Relaxed structures: Pm-3m TbMg(110) on P-62m Pd2Si(11-21)

8 cells of TbMg(110) on 3 of Pd2Si(11-21), with [2-21] along [1-100]; the film is strained by +1.5% and −3.0% in the plane and −0.3% along its normal. The learned potential PET-MAD placed the film on the substrate, for up to three pairs of terminations. DFT then relaxed up to 6 Å on each side of the interface, with the rest of the substrate held and the rest of the film rigid, and the same atoms of each slab alone.

The interface (40 Mg, 90 Pd, 45 Si and 40 Tb atoms), relaxed in r2SCAN+rVV10:
215
Lattice="8.5335 7.252 0 -13.5112 7.252 0 0 0 38.4" pbc="T T F"
Pd -4.055 4.772 7.604
Pd 3.293 4.772 7.604
Si -5.567 6.554 7.622
Si 1.781 6.554 7.622
Pd -2.869 12.024 7.604
Si -4.382 13.806 7.622
Pd 0.491 1.673 8.042
Pd -7.887 7.051 8.041
Pd -0.539 7.051 8.041
Pd 6.81 7.051 8.041
Pd -5.672 8.925 8.042
Pd 1.676 8.925 8.042
Pd -2.281 2.697 8.1
Pd -8.443 9.949 8.1
Pd -1.095 9.949 8.1
Si -4.755 2.686 8.536
Si 2.594 2.686 8.536
Si -9.229 5.139 8.539
Si -1.881 5.139 8.539
Si 5.468 5.139 8.539
Si -3.569 9.938 8.536
Pd -6.665 4.501 8.605
Pd 0.683 4.501 8.605
Pd -10.711 7.301 8.605
Pd -3.362 7.301 8.605
Pd 3.986 7.301 8.605
Pd -5.48 11.753 8.605
Si -1.189 1.412 9.797
Si -7.352 8.664 9.797
Si -0.004 8.664 9.797
Pd -5.788 6.815 10.019
Pd 1.56 6.815 10.019
Pd -4.603 14.067 10.019
Pd -3.986 4.684 10.387
Pd 3.362 4.684 10.387
Pd -2.8 11.936 10.387
Pd -1.276 3.798 10.466
Pd -9.698 9.124 10.464
Pd -2.35 9.124 10.464
Pd 4.999 9.124 10.464
Pd -7.439 11.05 10.466
Pd -0.09 11.05 10.466
Pd 1.058 2.214 10.782
Pd -8.514 6.566 10.78
Pd -1.166 6.566 10.78
Pd 6.182 6.566 10.78
Pd -5.105 9.466 10.782
Pd 2.243 9.466 10.782
Si -6.533 4.803 11.088
Si 0.815 4.802 11.088
Si -11.029 7.224 11.087
Si -3.681 7.224 11.087
Si 3.668 7.224 11.087
Si -5.348 12.054 11.088
Si -2.847 3.351 12.244
Si -9.01 10.602 12.244
Si -1.661 10.602 12.244
Pd -1.251 1.472 12.273
Pd -7.414 8.724 12.273
Pd -0.066 8.724 12.273
Pd -5.623 6.617 12.745
Pd 1.725 6.616 12.745
Pd -4.438 13.868 12.745
Pd -5.181 3.806 12.798
Pd 2.167 3.806 12.798
Pd -10.269 5.727 12.798
Pd -2.921 5.727 12.798
Pd 4.428 5.727 12.798
Pd -3.996 11.058 12.798
Pd -0.642 4.082 13.229
Pd -10.165 8.503 13.161
Pd -2.77 8.521 13.246
Pd 4.578 8.526 13.177
Pd 0.564 11.314 13.232
Pd -6.751 11.368 13.183
Si 2.033 9.101 13.343
Si 0.832 1.896 13.382
Si -8.162 6.715 13.366
Si -0.819 6.731 13.361
Si 6.551 6.709 13.362
Si -5.308 9.095 13.353
Si -4.538 5.315 14.64
Pd -9.085 10.691 14.584
Si -3.336 12.61 14.569
Si 2.852 5.301 14.661
Pd -1.781 10.737 14.738
Pd -2.982 3.436 14.799
Pd 0.512 5.796 15.126
Pd -7.386 8.54 15.144
Pd 0.085 8.613 15.095
Pd -1.146 1.329 15.201
Pd -6.872 5.781 15.155
Pd -12.002 7.707 15.177
Pd -4.666 7.661 15.208
Pd 2.777 7.659 15.18
Pd -5.667 13.055 15.173
Pd -5.859 3.225 15.412
Pd 1.747 3.248 15.486
Pd -2.315 6.135 15.517
Pd -4.509 10.44 15.461
Pd 5.061 6.026 15.621
Pd -9.638 6.175 15.57
Si 5.006 8.466 15.635
Si -9.87 8.699 15.714
Si -6.897 11.016 15.681
Si -0.778 3.854 15.763
Si -2.552 8.726 15.81
Si 0.313 11.077 15.819
Si 1.129 7.275 17.001
Pd -3.468 12.542 16.984
Si -6.329 7.21 17.064
Pd -4.724 5.225 17.243
Si 8.401 7.21 17.187
Si -4.517 2.775 17.323
Pd 2.694 5.294 17.259
Pd -8.736 10.694 17.278
Pd 0.102 2.448 17.538
Pd -1.159 7.886 17.554
Pd -6.228 9.558 17.605
Pd 1.151 9.653 17.643
Pd -2.388 3.649 17.728
Pd -8.613 7.925 17.685
Pd -1.478 10.729 17.676
Pd -7.548 5.209 17.834
Pd -0.075 5.303 17.817
Pd 6.151 7.841 17.767
Pd -6.241 12.357 17.846
Si 2.491 2.872 17.912
Pd -11.422 7.786 17.906
Pd -4.081 7.892 17.932
Si -3.899 10.329 17.891
Si -2.511 6.016 17.986
Pd 3.28 7.934 17.986
Si 4.911 5.758 18.132
Si -9.854 5.907 18.165
Mg 0.768 7.712 19.755
Tb -5.943 3.407 19.864
Tb -3.622 12.503 19.942
Mg -2.899 2.243 19.956
Mg 1.894 4.509 19.952
Tb -7.166 7.049 20.046
Tb -2.275 8.802 20.038
Tb -8.445 10.652 19.99
Tb 0.227 1.577 20.119
Mg -4.154 6.147 20.126
Mg -5.319 9.705 20.137
Mg -0.454 11.508 20.113
Mg 6.775 6.215 20.192
Mg -10.198 7.888 20.207
Tb -1.182 5.01 20.346
Tb 3.787 7.022 20.46
Mg -6.623 5.107 22.701
Mg -12.71 7.003 22.745
Mg -7.878 8.825 22.732
Tb 0.115 9.63 22.745
Mg -2.954 10.604 22.699
Tb 2.583 2.539 22.755
Tb -3.547 4.223 22.792
Mg 4.475 5.143 22.846
Tb -9.665 6.059 22.82
Tb 1.322 6.097 22.789
Mg -1.778 6.987 22.823
Tb -4.813 7.861 22.827
Tb 6.264 7.961 22.832
Tb -6.003 11.545 22.806
Mg -0.453 3.33 22.894
Mg 3.159 8.897 22.863
Tb 0.147 1.548 25.452
Mg -2.919 2.455 25.452
Tb -5.986 3.361 25.452
Mg 1.97 4.268 25.452
Tb -1.097 5.174 25.452
Mg -4.164 6.08 25.452
Mg 6.859 6.08 25.452
Tb -7.23 6.987 25.452
Tb 3.792 6.987 25.452
Mg -10.297 7.894 25.452
Mg 0.725 7.893 25.452
Tb -2.341 8.8 25.452
Mg -5.408 9.707 25.452
Tb -8.475 10.613 25.452
Mg -0.519 11.519 25.452
Tb -3.586 12.426 25.452
Mg -0.475 3.362 28.086
Mg -6.608 5.175 28.086
Mg 4.415 5.175 28.086
Mg -12.741 6.988 28.086
Mg -1.719 6.988 28.086
Mg -7.852 8.801 28.086
Mg 3.17 8.801 28.086
Mg -2.963 10.614 28.086
Tb 2.59 2.454 28.157
Tb -3.544 4.267 28.157
Tb -9.677 6.08 28.157
Tb 1.345 6.08 28.157
Tb -4.788 7.893 28.157
Tb 6.234 7.893 28.157
Tb 0.101 9.706 28.157
Tb -6.033 11.519 28.157
Tb 0.141 1.547 30.687
Tb -5.993 3.36 30.687
Tb -1.104 5.173 30.687
Tb -7.237 6.986 30.687
Tb 3.785 6.986 30.687
Tb -2.348 8.799 30.687
Tb -8.482 10.612 30.687
Tb -3.593 12.425 30.687
Mg -2.926 2.456 30.803
Mg 1.963 4.268 30.803
Mg -4.17 6.082 30.803
Mg 6.852 6.081 30.803
Mg -10.304 7.895 30.803
Mg 0.719 7.894 30.803
Mg -5.415 9.707 30.803
Mg -0.526 11.52 30.803

The strained slab of Pm-3m TbMg(110) alone (40 Mg and 40 Tb atoms), relaxed in r2SCAN+rVV10:
80
Lattice="8.5335 7.252 0 -13.5112 7.252 0 0 0 24" pbc="T T F"
Mg -2.913 2.423 6.602
Mg 1.975 4.236 6.605
Mg 6.864 6.049 6.605
Mg -4.158 6.05 6.604
Mg -10.291 7.863 6.605
Mg 0.731 7.862 6.604
Mg -5.402 9.676 6.605
Mg -0.513 11.489 6.605
Tb 0.154 1.516 6.832
Tb -5.979 3.33 6.832
Tb -1.091 5.144 6.832
Tb -7.224 6.957 6.832
Tb 3.797 6.956 6.832
Tb -2.335 8.769 6.832
Tb -8.469 10.582 6.832
Tb -3.58 12.396 6.832
Tb 2.599 2.424 9.275
Tb -3.534 4.237 9.273
Tb 1.354 6.05 9.274
Tb -9.667 6.05 9.274
Tb -4.779 7.863 9.275
Tb 6.244 7.864 9.273
Tb 0.11 9.676 9.273
Tb -6.023 11.489 9.275
Mg -0.467 3.331 9.397
Mg -6.601 5.143 9.398
Mg 4.421 5.144 9.397
Mg -12.734 6.956 9.398
Mg -1.712 6.956 9.398
Mg -7.845 8.77 9.398
Mg 3.177 8.769 9.398
Mg -2.957 10.583 9.397
Tb 0.156 1.518 12.004
Mg -2.91 2.424 12.004
Tb -5.977 3.331 12.004
Mg 1.979 4.237 12.004
Tb -1.088 5.144 12.004
Mg -4.155 6.05 12.004
Mg 6.868 6.05 12.004
Tb -7.222 6.957 12.004
Tb 3.801 6.957 12.004
Mg -10.288 7.863 12.004
Mg 0.734 7.863 12.004
Tb -2.333 8.77 12.004
Mg -5.399 9.676 12.004
Tb -8.466 10.583 12.004
Mg -0.51 11.489 12.004
Tb -3.577 12.396 12.004
Mg -0.466 3.332 14.637
Mg -6.599 5.145 14.637
Mg 4.423 5.145 14.637
Mg -12.733 6.958 14.637
Mg -1.71 6.958 14.637
Mg -7.844 8.771 14.637
Mg 3.179 8.771 14.637
Mg -2.955 10.584 14.637
Tb 2.598 2.424 14.709
Tb -3.535 4.237 14.709
Tb -9.668 6.05 14.709
Tb 1.354 6.05 14.709
Tb -4.779 7.863 14.709
Tb 6.243 7.863 14.709
Tb 0.109 9.676 14.709
Tb -6.024 11.489 14.709
Tb 0.149 1.517 17.238
Tb -5.984 3.33 17.238
Tb -1.095 5.143 17.238
Tb -7.228 6.956 17.238
Tb 3.794 6.956 17.238
Tb -2.34 8.769 17.238
Tb -8.473 10.582 17.238
Tb -3.584 12.395 17.238
Mg -2.917 2.425 17.355
Mg 1.972 4.238 17.355
Mg -4.162 6.051 17.355
Mg 6.861 6.051 17.355
Mg -10.295 7.864 17.355
Mg 0.727 7.864 17.355
Mg -5.406 9.677 17.355
Mg -0.517 11.49 17.355
